Relaxed surfaces of Zr2SeS2 (Fddd)

Miller indices refer to the conventional cell with roughly a = 10.4 Å, b = 7.4 Å, c = 22.1 Å. A slab's termination, or an adsorbate's site, needn't be the most stable one. Unless it was free, the lattice is the bulk crystal's, which may come from another functional.

A (013) slab (32 S, 16 Se and 32 Zr atoms), relaxed in r2SCAN+rVV10 with the first 40 atoms held:
80
Lattice="10.6268 0 0 0 15.4744 0 0 0 22.9149" pbc="T T F"
S 1.348 1.351 10.143
Zr 6.642 3.794 10.079
S 4.005 3.907 10.121
Se 6.642 6.546 10.083
S 3.965 9.088 10.143
Zr 9.298 11.531 10.079
S 1.308 11.645 10.121
Se 9.298 14.284 10.083
S 6.622 1.28 10.215
S 9.278 3.836 10.192
Zr 3.985 6.474 10.18
Zr 9.298 6.45 10.156
S 9.318 9.017 10.215
S 6.662 11.574 10.192
Zr 1.328 14.211 10.18
Zr 6.642 14.188 10.156
Zr 3.985 1.393 10.257
Se 1.328 6.378 10.252
Zr 1.328 9.13 10.257
Se 3.985 14.115 10.252
Zr 1.328 1.222 12.658
S 9.318 1.336 12.7
Zr 3.985 3.879 12.735
Se 1.328 3.975 12.663
S 9.278 6.516 12.723
Zr 3.985 8.959 12.658
S 6.622 9.073 12.7
Zr 1.328 11.616 12.735
Se 3.985 11.712 12.663
S 6.662 14.254 12.723
S 3.965 1.265 12.771
Se 6.642 3.806 12.831
Zr 9.298 3.902 12.759
S 4.005 6.445 12.794
Zr 6.642 6.559 12.836
S 1.348 9.002 12.771
Se 9.298 11.543 12.831
Zr 6.642 11.64 12.759
S 1.308 14.182 12.794
Zr 9.298 14.296 12.836
Se 9.384 1.275 7.141
Se 6.556 9.012 7.141
S 1.226 3.881 7.17
S 4.088 11.618 7.17
Se 4.077 1.356 7.365
Se 1.237 9.094 7.365
S 6.809 3.726 7.521
S 9.254 6.394 7.451
S 3.786 6.557 7.525
S 9.131 11.464 7.521
S 6.686 14.132 7.451
S 1.528 14.294 7.525
Zr 1.225 6.371 7.718
Zr 4.089 14.109 7.718
Zr 6.738 1.174 7.782
Zr 1.392 1.325 7.76
Zr 9.359 3.907 7.793
Zr 9.202 8.911 7.782
Zr 3.921 9.062 7.76
Zr 6.581 11.645 7.793
Zr 9.202 1.442 15.133
Zr 9.359 6.445 15.121
Zr 6.738 9.179 15.133
Zr 6.581 14.183 15.121
Zr 3.921 1.291 15.155
Zr 1.225 3.981 15.197
Zr 1.392 9.028 15.155
Zr 4.089 11.718 15.197
S 3.786 3.796 15.39
S 6.809 6.626 15.394
S 1.528 11.533 15.39
S 9.131 14.363 15.394
S 9.254 3.958 15.464
S 6.686 11.695 15.464
Se 1.237 1.259 15.55
Se 4.077 8.996 15.55
S 1.226 6.472 15.745
S 4.088 14.209 15.745
Se 6.556 1.341 15.774
Se 9.384 9.078 15.774

A (111) slab (16 S, 8 Se and 16 Zr atoms), relaxed in r2SCAN+rVV10:
40
Lattice="6.4419 0 0 -2.0593 11.3619 0 0 0 27.1654" pbc="T T F"
S -0.656 5.476 7.476
Se -1.504 9.062 8.42
Zr -0.432 3.554 8.936
S 1.757 10.807 9.007
S 0.571 1.32 9.377
Zr -0.733 6.784 9.572
Se 3.646 3.129 9.772
Zr 2.956 8.9 10.128
Zr -0.391 10.666 10.401
S 0.615 4.9 10.69
Zr 4.812 0.922 10.884
S 3.652 6.594 10.955
Zr 1.616 2.622 11.43
Se 0.625 8.284 11.385
Zr 4.78 4.51 11.943
S 3.926 10.187 11.955
S 2.681 0.441 12.371
Se 5.95 2.226 12.992
Zr 4.841 7.903 12.959
S 2.609 4.042 13.323
S -0.55 5.731 13.842
Zr 3.661 1.87 14.207
Se 2.551 7.548 14.174
S -0.622 9.332 14.795
Zr 3.721 5.263 15.222
S 2.516 10.948 15.21
Zr 0.443 7.151 15.735
Se 1.434 1.489 15.78
S 4.85 3.179 16.211
Zr 3.689 8.851 16.281
S 1.445 4.873 16.476
Zr 0.391 10.469 16.764
Zr 5.545 0.873 17.038
Se 4.855 6.644 17.393
Zr 2.793 2.99 17.593
S 1.489 8.453 17.789
Zr 2.491 6.219 18.229
S -1.757 10.328 18.159
Se 3.563 0.711 18.746
S 2.716 4.297 19.689

A (100) slab (16 S, 8 Se and 16 Zr atoms), relaxed in r2SCAN+rVV10:
40
Lattice="7.2844 0 0 -3.6422 10.9575 0 0 0 23.01" pbc="T T F"
S 4.621 6.487 7.143
S -2.8 9.949 7.143
Se 4.579 2.7 7.434
Se 0.885 2.779 7.434
S 0.911 6.41 7.469
S 0.91 10.026 7.469
Zr 2.727 8.165 7.74
Zr -0.906 8.272 7.74
Zr 6.404 0.754 7.812
Zr -0.94 4.725 7.812
Zr 4.433 2.709 10.126
Zr 1.031 2.77 10.126
Zr 0.931 6.29 10.15
Zr 0.89 10.146 10.15
S 2.652 0.846 10.159
S 2.811 4.633 10.159
S 6.417 0.931 10.259
S -0.953 4.548 10.259
Se -1.056 8.221 10.251
Se 2.877 8.215 10.251
Se 0.765 2.742 12.759
Se 4.698 2.736 12.759
S 4.595 6.409 12.752
S -2.774 10.027 12.752
Zr 2.752 0.811 12.86
Zr 2.711 4.668 12.86
S 0.831 6.324 12.851
Zr -0.791 8.249 12.884
Zr 2.612 8.188 12.884
S 0.99 10.112 12.851
Zr 4.582 6.232 15.198
Zr -2.761 10.204 15.198
Zr 4.548 2.686 15.27
Zr 0.915 2.793 15.27
S 2.732 0.931 15.541
S 2.731 4.548 15.541
Se 2.758 8.179 15.576
Se -0.936 8.257 15.576
S 6.442 1.008 15.867
S -0.979 4.471 15.867

A (110) slab (32 S, 16 Se and 32 Zr atoms), relaxed in r2SCAN+rVV10:
80
Lattice="6.4419 0 0 0 21.915 0 0 0 27.2134" pbc="T T F"
Se 3.808 2.822 7.468
Se 0.587 19.093 7.468
S 0.673 0.973 7.578
S 4.595 6.514 7.587
S 1.374 15.401 7.587
S 3.894 20.942 7.578
Zr 4.996 0.898 8.951
Zr 1.776 21.017 8.951
Zr 1.851 2.546 9.213
Zr 5.072 19.369 9.213
Zr 4.566 4.663 9.256
Zr 1.345 17.252 9.256
Zr 4.837 7.961 9.498
Zr 1.616 13.954 9.498
Se 2.493 8.201 10.445
Se 5.714 13.714 10.445
S 5.808 10.019 10.515
S 2.587 11.896 10.515
S 2.847 0.777 10.601
Se 5.974 2.797 10.634
S 2.493 4.514 10.63
S 5.714 17.401 10.63
Se 2.753 19.118 10.634
S 6.068 21.138 10.601
S 5.898 6.226 10.833
S 2.677 15.689 10.833
Zr 3.606 6.218 12.122
Zr 0.452 8.229 12.145
Zr 3.599 10.189 12.074
Zr 0.378 11.726 12.074
Zr 3.673 13.686 12.145
Zr 0.385 15.697 12.122
Zr 3.704 2.706 12.16
Zr 0.483 19.209 12.16
Se 1.461 2.717 13.537
Se 4.682 19.198 13.537
S 4.721 0.863 13.575
S 4.738 4.568 13.62
S 1.439 6.389 13.593
S 1.457 10.094 13.639
S 4.678 11.821 13.639
S 4.66 15.526 13.593
S 1.518 17.347 13.62
S 1.5 21.052 13.575
Se 4.716 8.24 13.677
Se 1.496 13.675 13.677
Zr 2.579 0.769 15.14
Zr 5.726 2.729 15.069
Zr 2.572 4.739 15.092
Zr 2.474 8.251 15.053
Zr 5.695 13.664 15.053
Zr 5.793 17.176 15.092
Zr 2.505 19.186 15.069
Zr 5.8 21.146 15.14
S 0.28 4.731 16.38
S 3.501 17.184 16.38
S 3.685 6.443 16.583
Se 0.204 8.16 16.58
S 3.331 10.18 16.612
S 0.11 11.735 16.612
Se 3.425 13.755 16.58
S 0.464 15.472 16.583
S 0.369 0.938 16.699
S 3.59 20.977 16.699
Se 3.685 2.757 16.768
Se 0.464 19.158 16.768
Zr 1.341 2.996 17.716
Zr 4.562 18.919 17.716
Zr 1.612 6.294 17.957
Zr 4.327 8.412 18.001
Zr 1.106 13.503 18.001
Zr 4.833 15.621 17.957
Zr 1.181 10.06 18.262
Zr 4.402 11.855 18.262
S 1.583 4.444 19.626
S 5.505 9.985 19.635
S 2.284 11.93 19.635
S 4.804 17.471 19.626
Se 2.37 8.136 19.745
Se 5.591 13.779 19.745

A (012) slab (32 S, 16 Se and 32 Zr atoms), relaxed in r2SCAN+rVV10:
80
Lattice="10.6268 0 0 5.3134 13.1579 0 0 0 27.7396" pbc="T T F"
S 9.367 10.621 7.502
Se 9.47 5.886 7.988
S 6.435 8.187 8.026
Se 3.909 5.785 8.313
Zr 8.822 8.416 8.262
S 6.726 3.219 8.93
Zr 11.995 5.393 8.857
Zr 6.512 5.704 8.855
S 1.518 3.03 9.15
S 4.106 0.747 9.322
Zr 4.146 3.277 9.344
S 9.156 0.679 9.56
Zr 6.596 0.899 9.829
Se 11.992 11.347 9.862
Se 6.608 11.484 9.929
Zr 9.371 11.469 9.865
Zr 14.597 11.397 10.341
S 3.902 8.855 10.38
Zr 6.548 8.806 10.564
S 9.21 8.897 10.585
S 11.911 6.331 11.069
Zr 3.924 6.429 11.074
S 6.587 6.383 11.258
Zr 6.641 3.859 11.467
Se 9.331 3.866 11.487
Zr 11.962 3.754 11.678
Se 4.004 3.783 11.884
Zr 9.459 1.154 12.027
S 1.406 1.253 12.099
S 6.773 1.338 12.206
S 9.257 11.907 12.503
Zr 6.592 11.979 12.676
S 14.595 11.935 12.765
Zr 4.034 9.433 12.88
Se 11.917 9.406 13.019
Zr 9.21 9.356 13.094
Se 6.603 9.316 13.262
Zr 12.035 6.718 13.514
S 9.344 6.841 13.501
S 3.955 6.901 13.599
S 6.672 4.24 14.141
S 11.91 4.301 14.239
Zr 9.219 4.424 14.225
Se 4.024 1.825 14.478
Zr 1.417 1.785 14.645
Se 9.336 1.736 14.72
Zr 6.593 1.708 14.86
S 11.972 12.364 14.975
Zr 9.348 12.321 15.064
S 6.683 12.393 15.236
S 14.481 9.804 15.534
S 9.22 9.889 15.641
Zr 11.795 9.987 15.713
Se 6.623 7.359 15.856
Zr 9.291 7.387 16.062
Zr 3.986 7.283 16.273
Se 11.923 7.276 16.252
S 4.039 4.758 16.481
Zr 6.703 4.713 16.666
S 9.343 4.811 16.671
S 1.417 2.244 17.155
Zr 4.079 2.336 17.175
S 6.724 2.287 17.359
Zr 11.97 12.903 17.399
Se 9.332 12.815 17.81
Zr 14.657 10.243 17.911
Zr 6.569 12.83 17.875
Se 14.575 12.952 17.878
S 12.097 10.462 18.179
Zr 6.481 7.865 18.395
S 6.521 10.394 18.417
S 9.109 8.111 18.589
S 3.9 7.922 18.809
Zr 4.114 5.438 18.884
Zr 9.258 5.749 18.882
Se 6.717 5.357 19.426
Zr 1.804 2.725 19.478
S 4.191 2.954 19.713
Se 11.783 5.256 19.752
S 1.26 0.521 20.238

A (001) slab (8 S, 4 Se and 8 Zr atoms), relaxed in r2SCAN+rVV10:
20
Lattice="6.4419 0 0 -2.3233 6.0083 0 0 0 24.383" pbc="T T F"
S 1.434 0.119 7.592
S 3.846 2.885 7.592
Zr -0.581 1.502 8.077
Zr 2.64 1.502 9.456
Zr -1.742 4.506 9.493
Se 0.594 3.235 9.551
Se 2.362 5.777 9.551
S 1.626 0.049 11.299
S 3.654 2.955 11.299
Zr -0.581 1.502 11.367
Zr -1.742 4.506 13.016
S 0.465 3.053 13.084
S 2.492 5.959 13.084
Se 1.756 0.231 14.832
Se 3.524 2.773 14.832
Zr -0.581 1.502 14.89
Zr 1.478 4.506 14.927
Zr -1.742 4.506 16.306
S 0.272 3.123 16.791
S 2.685 5.889 16.791

A (311) slab (32 S, 16 Se and 32 Zr atoms), relaxed in r2SCAN+rVV10:
80
Lattice="11.547 0 0 3.4465 11.6509 0 0 0 27.8759" pbc="T T F"
S 13.626 9.101 7.523
S 5.476 1.431 7.877
Se 5.758 8.299 7.923
S 9.33 7.041 8.224
Zr 11.625 7.978 8.458
Se 9.113 0.981 8.675
Zr 3.467 7.387 8.834
Zr 3.5 0.674 9.109
S 12.782 5.994 9.079
S 4.556 11.648 9.156
Zr 7.094 6.406 9.362
Zr 6.729 0.153 9.548
Se 4.704 5.182 9.593
Zr 10.335 5.246 9.811
Zr 13.945 10.604 9.796
S 8.152 10.365 9.993
S 7.983 4.22 10.075
Zr 5.742 9.659 10.331
Se 11.446 9.51 10.472
S 11.583 3.182 10.576
S 3.44 8.509 10.992
Se 3.508 2.263 11.082
Zr 9.23 2.324 11.073
S 6.883 7.517 11.537
Zr 1.065 1.094 11.603
S 6.941 1.171 11.795
Se 10.456 6.56 11.969
S 10.309 0.099 12.101
Zr 4.576 6.328 12.109
Zr 4.661 0.03 12.3
S 2.287 5.447 12.497
Zr 8.027 5.378 12.476
Se 5.652 10.561 12.783
Zr 11.683 4.291 13.015
Zr 11.485 10.645 12.973
S 5.795 4.309 13.076
S 9.144 9.642 13.31
Zr 3.429 3.289 13.498
Se 9.221 3.219 13.573
S 12.773 8.74 13.848
S 1.072 2.258 14.028
Se 4.623 7.779 14.303
Zr 10.416 7.71 14.378
S 4.701 1.357 14.566
S 8.049 6.689 14.8
Zr 2.36 0.353 14.903
Zr 2.161 6.707 14.861
Se 8.193 0.437 15.093
Zr 5.818 5.621 15.4
S 11.558 5.551 15.379
Zr 9.184 10.968 15.576
Zr 9.268 4.67 15.767
S 3.536 10.9 15.775
Se 3.389 4.438 15.907
S 6.904 9.827 16.081
S 6.962 3.481 16.339
Zr 12.779 9.904 16.272
Zr 4.615 8.674 16.803
Se 10.337 8.735 16.794
S 10.404 2.489 16.884
S 13.809 7.816 17.299
Se 2.399 1.488 17.404
Zr 8.103 1.34 17.545
S 5.861 6.778 17.801
S 5.693 0.633 17.882
Zr 11.447 0.394 18.08
Zr 3.51 5.752 18.065
Se 9.141 5.816 18.282
Zr 7.115 10.845 18.328
Zr 6.751 4.592 18.514
S 12.735 11.001 18.72
S 12.61 5.004 18.797
Zr 10.345 10.325 18.767
Zr 10.378 3.611 19.042
Se 4.732 10.017 19.201
Zr 2.22 3.02 19.418
S 4.514 3.957 19.652
Se 8.087 2.699 19.953
S 8.368 9.567 19.999
S 11.765 1.897 20.352

A (012) slab (32 S, 16 Se and 32 Zr atoms), relaxed in r2SCAN+rVV10:
80
Lattice="10.6268 0 0 5.3134 13.1579 0 0 0 26.6933" pbc="T T F"
S 6.211 9.848 6.915
S 12.222 10.109 7.374
Se 9.348 7.803 7.741
Zr 4.01 9.783 7.882
Se 3.981 7.291 8.009
Zr 6.771 7.743 8.206
Zr 11.918 7.674 8.353
S 11.935 5.162 8.48
S 6.825 5.263 8.522
S 9.393 2.725 8.833
Zr 9.372 5.301 8.844
S 3.809 2.677 9.042
Se 1.265 0.163 9.168
Se 6.626 0.295 9.314
Zr 1.276 2.839 9.368
Zr 3.964 0.229 9.77
Zr 9.284 0.377 9.792
S 9.249 10.862 9.8
Zr 11.863 10.723 9.877
S 14.555 10.92 10.067
Zr 9.346 8.462 10.502
S 6.652 8.328 10.551
S 11.958 8.381 10.75
Se 3.962 5.84 10.989
Zr 11.902 5.884 11.007
Zr 6.574 5.693 11.137
Se 9.265 5.8 11.368
Zr 4.117 3.162 11.534
S 6.714 3.259 11.467
S 1.409 3.331 11.728
S 9.291 0.814 12.134
Zr 6.576 0.865 12.06
S 3.947 0.757 12.199
Zr 9.313 11.405 12.337
Se 6.623 11.465 12.433
Se 11.951 11.325 12.569
Zr 14.632 11.37 12.679
S 3.985 8.843 13.048
Zr 6.621 8.789 13.04
S 9.236 8.9 13.046
S 6.642 6.331 13.645
S 12.018 6.274 13.648
Zr 4.005 6.385 13.654
Zr 6.621 3.805 14.014
Se 9.302 3.85 14.125
Se 4.004 3.709 14.261
Zr 11.941 3.769 14.356
S 1.366 1.26 14.495
S 6.649 1.202 14.559
Zr 9.364 1.151 14.633
S 9.218 11.843 14.965
S 14.539 11.915 15.226
Zr 6.51 12.012 15.159
Se 11.988 9.375 15.326
Zr 4.053 9.481 15.556
Se 6.665 9.334 15.705
Zr 9.352 9.29 15.686
S 9.295 6.793 15.943
S 3.975 6.846 16.143
Zr 11.907 6.712 16.192
S 6.698 4.254 16.627
Zr 9.391 4.451 16.816
Zr 6.657 1.639 16.901
Zr 1.35 1.787 16.923
S 12.005 4.312 16.893
Zr 9.351 12.336 17.325
Se 9.314 1.721 17.379
Se 4.049 1.853 17.525
S 6.818 12.497 17.651
Zr 11.881 9.873 17.849
S 11.861 12.449 17.86
S 14.429 9.911 18.172
S 9.319 10.012 18.213
Zr 9.335 7.5 18.34
Zr 3.856 7.431 18.487
Se 6.646 7.883 18.685
Zr 6.617 5.391 18.812
Se 11.905 7.372 18.952
S 9.031 5.065 19.319
S 4.415 5.326 19.778

A (135) slab (40 S, 20 Se and 40 Zr atoms), relaxed in r2SCAN+rVV10:
100
Lattice="14.1902 0 0 -6.3519 14.3497 0 0 0 25.131" pbc="T T F"
S 10.777 2.061 7.068
Se 1.273 14.254 7.517
Se 5.664 9.651 7.811
S -1.962 12.728 7.868
S 8.849 11.139 8.006
Zr 4.443 7.426 8.068
Zr 8.629 2.156 8.385
Zr 11.571 3.889 8.428
S -1.343 6.014 8.379
S 2.161 8.029 8.357
Se 9.273 4.879 8.597
Zr 5.302 0.614 8.665
S 2.88 1.397 8.69
Se 13.841 0.041 8.767
S 6.28 2.94 8.849
Zr -4.258 13.266 8.761
Zr 6.547 11.831 8.951
Zr 3.278 10.275 9.079
S 4.247 12.711 9.281
Zr 10.684 7.052 9.448
Se -2.323 9.367 9.413
S 0.915 11.126 9.397
S 8.375 7.919 9.694
Zr 0.778 2.142 10.022
Se 1.782 4.566 9.97
S 5.048 6.224 10.049
Zr 1.999 13.273 10.088
Zr -1.497 11.671 10.265
Zr 6.138 8.679 10.436
Zr 9.459 10.222 10.387
S 12.599 3.073 10.497
S 9.197 1.484 10.621
Zr 2.562 6.948 10.807
Zr -0.593 5.584 10.901
S -3.826 12.632 11.006
Se -0.49 14.166 11.006
S 7.063 11.032 11.206
S 0.374 7.957 11.299
Zr 6.824 2.382 11.461
Se 3.681 9.456 11.458
Se 7.937 4.732 11.691
S 11.221 6.223 11.708
Zr 4.661 11.979 11.817
S 4.492 3.084 11.893
Zr -1.875 8.581 12.047
Se 5.743 14.325 12.148
Zr 8.859 7.189 12.172
S 1.275 1.494 12.272
Zr 5.425 5.459 12.485
S 2.283 12.766 12.512
Zr 2.294 3.978 12.646
S -0.917 11.021 12.619
S 6.443 7.943 12.859
Zr 13.049 2.248 12.959
Se 9.814 9.462 12.983
Zr 9.593 0.856 13.084
S 3.226 6.354 13.238
Zr -3.294 11.808 13.314
S 10.687 3.215 13.423
Se -0.219 4.705 13.44
Zr 0.894 7.055 13.67
Se -2.314 14.331 13.673
S 7.344 1.48 13.832
S 8.493 12.755 13.925
Se 1.857 9.621 14.125
S 5.193 11.155 14.125
Zr 8.311 3.854 14.23
Zr 5.157 2.489 14.324
S -1.478 7.953 14.51
S 9.309 6.365 14.634
Zr 1.581 0.759 14.695
Zr 6.097 13.565 14.744
Zr 2.864 12.116 14.866
Zr -0.632 10.514 15.043
S 2.67 3.214 15.082
Zr 6.94 7.295 15.109
Se 5.937 4.871 15.161
S -0.657 1.518 15.437
Se 10.041 0.07 15.718
Zr 11.225 2.385 15.683
S 0.452 12.661 15.734
S -2.88 11.076 15.85
Zr -1.912 13.512 16.052
Zr -5.18 11.956 16.18
S 1.439 6.497 16.282
S 4.838 8.041 16.441
Se 8.068 9.396 16.364
Zr 5.625 10.521 16.37
Se -1.554 4.559 16.534
Zr 2.417 8.823 16.466
Zr 10.338 5.548 16.703
Zr -0.911 7.281 16.746
S 5.557 1.408 16.774
S 9.061 3.424 16.752
Zr 3.276 2.012 17.063
S 6.708 12.648 17.125
S 3.328 11.059 17.263
Se -4.297 14.136 17.32
Se 0.094 9.533 17.614
S -3.059 7.377 18.063

A (113) slab (24 S, 12 Se and 24 Zr atoms), relaxed in r2SCAN+rVV10:
60
Lattice="6.4419 0 0 0.264 14.1877 0 0 0 27.8629" pbc="T T F"
Se 5.912 12.662 7.069
S 2.203 7.519 7.43
S 4.058 3.068 7.453
Zr 4.71 0.694 7.931
Zr 2.964 5.209 8.01
Se 0.604 4.451 8.359
S 5.255 9.246 8.586
Zr 6.51 7.083 8.826
Zr 4.366 11.595 8.903
S 3.015 13.853 8.863
Se 1.994 10.757 9.684
Zr 3.002 8.229 9.808
S 6.12 1.078 9.851
S 4.282 5.964 9.935
Zr 5.061 3.421 9.953
Se 2.763 2.749 10.979
S 0.905 7.276 11.042
Zr 6.36 9.691 10.96
Zr 3.919 0.261 11.081
S 5.291 12.088 11.141
Zr 0.59 1.675 12.102
S 6.132 4.098 12.16
Se 4.198 8.739 12.221
Zr 3.033 11.231 12.255
S 1.998 13.528 12.258
Zr 1.907 7.913 13.175
S 0.847 10.244 13.324
Zr 4.022 3.21 13.389
S 2.865 5.477 13.426
Se 5.004 0.678 13.52
Se 6.084 6.955 14.343
S 1.782 2.157 14.437
Zr 0.625 4.423 14.474
S 4.064 11.577 14.539
Zr 3.004 13.908 14.688
S 2.913 8.293 15.604
Zr 1.877 10.59 15.608
Se 0.712 13.082 15.642
S 4.956 3.536 15.703
Zr 4.057 5.959 15.76
S 6.062 9.733 16.722
S 3.741 0.357 16.821
Zr 0.727 7.372 16.782
Se 1.883 4.884 16.884
Zr 4.992 12.13 16.903
S 0.365 1.669 17.927
Zr 6.027 4.212 17.91
S 4.968 6.556 18.012
Zr 1.908 13.593 18.055
Se 2.917 11.064 18.179
Zr 4.579 0.551 19.037
S 1.895 7.968 19
Zr 0.545 10.226 18.96
S 6.097 12.575 19.277
Se 4.042 3.182 19.504
Zr 1.682 2.424 19.853
Zr 6.379 6.94 19.932
S 2.444 0.115 20.433
S 0.588 4.565 20.41
Se 5.44 9.159 20.794

A (112) slab (32 S, 16 Se and 32 Zr atoms), relaxed in r2SCAN+rVV10 with the first 28 atoms held:
80
Lattice="6.4419 0 0 -1.7953 24.9934 0 0 0 26.4921" pbc="T T F"
Zr 0.713 7.002 11.55
Zr 1.874 13.251 11.55
Se 3.998 17.113 11.843
Se -1.282 23.361 11.843
Se 1.81 4.521 12.015
Se 2.972 10.77 12.015
Zr 5.095 14.631 12.307
Zr -0.185 20.88 12.307
S 4.951 6.209 12.768
S -0.272 12.418 12.841
S 1.961 24.943 12.788
S 0.857 18.655 12.861
Zr 0.713 10.08 13.238
Zr 1.874 16.328 13.238
Zr 5.993 3.861 13.254
Zr 3.036 22.606 13.254
S 4.054 20.279 13.631
S 0.536 1.523 13.651
S 1.754 7.732 13.724
S 2.949 13.991 13.704
Zr 5.095 18.055 14.185
Zr -0.185 24.303 14.185
Se 3.734 3.171 14.477
Se 4.896 9.42 14.477
Se -0.249 15.574 14.649
Se 0.912 21.822 14.649
Zr 4.831 0.69 14.942
Zr -0.449 6.939 14.942
S -0.179 2.523 7.49
S 1.695 8.903 7.479
S 2.938 4.362 8.337
S -0.03 23.111 8.305
Zr 0.68 0.359 8.427
Zr 1.959 6.69 8.426
Se 1.494 18.491 8.816
Zr 4.184 2.259 8.999
Se 3.005 24.609 8.991
Se -0.4 6.031 9.126
Se 0.831 12.204 9.196
Zr 0.605 20.852 9.231
Zr 0.69 3.561 9.701
Zr 1.656 9.734 9.819
S 4.008 13.754 10.185
S -1.422 20.015 10.239
S 1.944 1.396 10.267
S 2.997 7.632 10.432
Zr 3.947 5.245 10.624
Zr 0.96 23.948 10.637
Zr 5.237 11.605 10.735
Zr -0.136 17.812 10.767
S -0.458 9.194 11.019
S 0.799 15.467 10.987
S 5.02 2.913 11.145
S 2.019 21.635 11.067
S 1.685 11.028 15.347
S 2.891 17.299 15.425
S 0.722 4.747 15.473
S 4.111 23.468 15.505
Zr -1.395 21.122 15.725
Zr 1.469 2.336 15.757
Zr 2.759 8.696 15.868
Zr 3.95 14.986 15.855
S 3.709 6.309 16.06
S 4.762 12.545 16.225
S 2.698 0.187 16.307
S -0.109 18.92 16.253
Zr 5.05 4.207 16.673
Zr -0.426 10.38 16.791
Se 5.875 1.737 17.296
Zr 4.305 18.082 17.261
Se 0.664 7.91 17.366
Zr 2.522 11.682 17.493
Se 1.905 14.325 17.501
Se 3.416 20.443 17.676
Zr 4.747 7.251 18.066
Zr -0.416 13.582 18.065
S 3.768 9.58 18.155
S 4.941 15.824 18.188
S 5.011 5.038 19.013
S 0.443 11.418 19.002
